Relaxed structures from a DFT study of Ti at the (11-24)[1-100] symmetric tilt grain boundary in hcp Ru

They can include metastable forms and reference structures, such as a clean host or a free molecule. Learned potentials proposed many of the starting structures, and made any amorphous part.

A bicrystal and its third vector (Ru119Ti), relaxed in r2SCAN:
120
Lattice="4.6836 -6.8859 0 4.6836 6.8859 0 0.0001 0 25.7991" pbc="T T T"
Ru 4.289 -2.729 0
Ru 2.739 0.711 0
Ru 7.419 0.712 0
Ru 4.289 4.154 0
Ru 5.076 -5.182 1.162
Ru 1.949 -1.739 1.162
Ru 6.635 -1.739 1.163
Ru 5.075 1.704 1.163
Ru 4.276 -0.72 1.781
Ru 2.75 2.722 1.781
Ru 7.433 2.723 1.78
Ru 4.275 6.166 1.781
Ru 5.044 -3.056 2.617
Ru 1.983 0.385 2.617
Ru 6.666 0.387 2.616
Ru 5.043 3.83 2.618
Ru 4.254 -5.439 3.56
Ru 2.772 -1.995 3.56
Ru 7.454 -1.997 3.561
Ru 4.255 1.446 3.561
Ru 5.073 -0.933 4.337
Ru 1.953 2.51 4.337
Ru 6.636 2.512 4.336
Ru 5.074 5.955 4.336
Ru 4.301 -3.316 5.191
Ru 2.724 0.124 5.193
Ru 7.408 0.126 5.186
Ru 4.302 3.57 5.19
Ru 5.081 -5.69 6.007
Ru 1.945 -2.254 6.011
Ru 6.629 -2.249 6.005
Ru 5.081 1.192 6.01
Ru 4.291 -1.2 6.885
Ru 2.733 2.243 6.877
Ru 7.424 2.244 6.878
Ru 4.289 5.688 6.879
Ru 5.066 -3.573 7.698
Ru 1.959 -0.128 7.7
Ru 6.636 -0.126 7.686
Ru 5.067 3.314 7.699
Ru 4.3 -5.953 8.548
Ru 7.415 -2.511 8.542
Ru 4.293 0.933 8.533
Ru 2.731 -2.515 8.556
Ru 5.115 -1.443 9.344
Ru 1.914 1.997 9.333
Ru 6.602 1.99 9.329
Ru 5.108 5.438 9.327
Ru 7.4 -0.388 10.243
Ru 4.324 -3.832 10.268
Ru 2.698 -0.388 10.271
Ru 4.32 3.055 10.276
Ru 5.075 -6.178 11.118
Ru 1.922 -2.729 11.116
Ru 6.623 -2.743 11.086
Ru 5.078 0.702 11.066
Ru 4.274 -1.717 11.739
Ru 2.734 1.727 11.734
Ru 7.408 1.75 11.738
Ru 4.293 5.172 11.742
Ru 5.085 -4.156 12.9
Ru 1.943 -0.715 12.9
Ti 6.614 -0.693 12.9
Ru 5.065 2.701 12.9
Ru 4.274 -1.717 14.06
Ru 2.734 1.727 14.065
Ru 7.409 1.75 14.062
Ru 4.293 5.172 14.057
Ru 5.075 -6.178 14.682
Ru 1.922 -2.729 14.684
Ru 6.624 -2.743 14.714
Ru 5.078 0.702 14.734
Ru 4.324 -3.832 15.531
Ru 2.698 -0.388 15.528
Ru 4.32 3.055 15.524
Ru 7.401 -0.388 15.557
Ru 5.115 -1.443 16.456
Ru 1.914 1.997 16.466
Ru 6.603 1.99 16.471
Ru 5.108 5.438 16.472
Ru 2.731 -2.515 17.244
Ru 4.301 -5.953 17.252
Ru 7.415 -2.511 17.258
Ru 4.293 0.933 17.266
Ru 5.066 -3.573 18.102
Ru 1.959 -0.128 18.099
Ru 6.637 -0.126 18.114
Ru 5.067 3.314 18.1
Ru 4.292 -1.2 18.915
Ru 2.733 2.243 18.923
Ru 7.424 2.244 18.921
Ru 4.289 5.688 18.92
Ru 5.081 -5.69 19.793
Ru 1.946 -2.254 19.788
Ru 6.63 -2.249 19.795
Ru 5.081 1.192 19.79
Ru 4.302 -3.316 20.609
Ru 2.724 0.124 20.607
Ru 7.408 0.126 20.614
Ru 4.302 3.57 20.609
Ru 5.073 -0.933 21.462
Ru 1.953 2.51 21.463
Ru 6.636 2.512 21.464
Ru 5.074 5.955 21.464
Ru 4.254 -5.439 22.239
Ru 2.772 -1.995 22.24
Ru 7.454 -1.997 22.238
Ru 4.255 1.446 22.238
Ru 5.045 -3.056 23.183
Ru 1.983 0.385 23.183
Ru 6.666 0.387 23.183
Ru 5.044 3.83 23.181
Ru 4.276 -0.72 24.019
Ru 2.75 2.722 24.019
Ru 7.433 2.723 24.019
Ru 4.276 6.166 24.019
Ru 5.076 -5.183 24.638
Ru 1.949 -1.739 24.637
Ru 6.635 -1.739 24.637
Ru 5.075 1.704 24.637

A bicrystal and its third vector (Ru59Ti), relaxed in r2SCAN:
60
Lattice="4.6836 0 0 0 6.8859 0.0001 -0.0002 0.0002 25.8231" pbc="T T T"
Ru 2.739 0.713 0
Ru 4.291 4.158 0
Ru 0.393 1.703 1.163
Ru 1.952 5.147 1.164
Ru 2.751 2.724 1.777
Ru 4.277 6.167 1.78
Ru 1.985 0.385 2.617
Ru 0.362 3.831 2.617
Ru 4.255 1.451 3.561
Ru 2.772 4.892 3.559
Ru 1.953 2.514 4.335
Ru 0.391 5.957 4.337
Ru 2.725 0.128 5.186
Ru 4.303 3.573 5.188
Ru 0.401 1.196 6.009
Ru 1.947 4.634 6.009
Ru 2.737 2.245 6.875
Ru 4.293 5.69 6.882
Ru 0.385 3.314 7.701
Ru 1.953 6.763 7.689
Ru 4.299 0.938 8.528
Ru 2.734 4.377 8.546
Ru 1.922 1.997 9.336
Ru 0.426 5.445 9.344
Ru 2.718 6.506 10.243
Ru 4.323 3.06 10.269
Ru 0.379 0.695 11.069
Ru 1.928 4.15 11.1
Ru 2.731 1.749 11.744
Ru 4.279 5.162 11.758
Ru 0.389 2.695 12.912
Ti 1.918 6.215 12.912
Ru 2.731 1.75 14.08
Ru 4.279 5.162 14.066
Ru 1.929 4.15 14.724
Ru 0.379 0.695 14.755
Ru 4.323 3.061 15.555
Ru 2.719 6.506 15.581
Ru 1.922 1.998 16.489
Ru 0.427 5.446 16.48
Ru 4.3 0.939 17.296
Ru 2.734 4.378 17.278
Ru 0.385 3.315 18.123
Ru 1.953 6.764 18.134
Ru 2.737 2.246 18.949
Ru 4.294 5.691 18.941
Ru 0.401 1.196 19.815
Ru 1.947 4.635 19.815
Ru 2.726 0.129 20.638
Ru 4.303 3.574 20.636
Ru 1.954 2.514 21.489
Ru 0.391 5.957 21.487
Ru 4.255 1.451 22.263
Ru 2.773 4.893 22.265
Ru 1.985 0.386 23.207
Ru 0.362 3.832 23.207
Ru 2.751 2.724 24.046
Ru 4.277 6.168 24.044
Ru 0.394 1.704 24.661
Ru 1.953 5.147 24.661
